Relaxed crystal structures

CuNb4C2S4 (P3m1), relaxed in r2SCAN+rVV10:
{"group": "P3m1", "cell": {"a": 3.312, "c": 17.657}, "sites": [["Cu", "1a", 0, 0, 0], ["Nb", "1a", 0, 0, 0.1705], ["Nb", "1a", 0, 0, 0.6526], ["Nb", "1b", "1/3", "2/3", 0.3008], ["Nb", "1b", "1/3", "2/3", 0.7845], ["C", "1c", "2/3", "1/3", 0.234], ["C", "1c", "2/3", "1/3", 0.7194], ["S", "1a", 0, 0, 0.3912], ["S", "1a", 0, 0, 0.8772], ["S", "1b", "1/3", "2/3", 0.0717], ["S", "1b", "1/3", "2/3", 0.5619]]}

NbS3 (P21/m), relaxed in r2SCAN+rVV10:
{"group": "P2_1/m", "cell": {"a": 4.901, "b": 3.35, "c": 8.937, "beta": 97.91}, "sites": [["Nb", "2e", 0.2916, 0.25, 0.6646], ["S", "2e", 0.7623, 0.25, 0.549], ["S", "2e", 0.429, 0.25, 0.1713], ["S", "2e", 0.9041, 0.25, 0.1701]]}

CuNbS3 (P21/m), relaxed in r2SCAN+rVV10:
{"group": "P2_1/m", "cell": {"a": 9.746, "b": 3.483, "c": 6.443, "beta": 117.43}, "sites": [["Nb", "2e", 0.1841, 0.25, 0.0163], ["Cu", "2e", 0.4175, 0.75, 0.046], ["S", "2e", -0.0017, 0.75, 0.7764], ["S", "2e", 0.3264, 0.75, 0.3074], ["S", "2e", 0.3124, 0.25, 0.7829]]}

Cu3NbS4 (I-42m), relaxed in r2SCAN+rVV10:
{"group": "I-42m", "cell": {"a": 5.488, "c": 10.074}, "sites": [["Nb", "2a", 0, 0, 0], ["Cu", "2b", 0, 0, 0.5], ["Cu", "4c", 0, 0.5, 0], ["S", "8i", 0.2462, 0.2462, 0.1304]]}

CuNbS3 (C2/m), relaxed in r2SCAN+rVV10:
{"group": "C2/m", "cell": {"a": 17.573, "b": 3.499, "c": 6.398, "beta": 96.49}, "sites": [["Nb", "4i", 0.1586, 0, 0.0934], ["Cu", "4i", 0.0403, 0.5, 0.1822], ["S", "4i", 0.2493, 0.5, 0.2264], ["S", "4i", 0.0909, 0.5, 0.8627], ["S", "4i", 0.0886, 0, 0.3762]]}
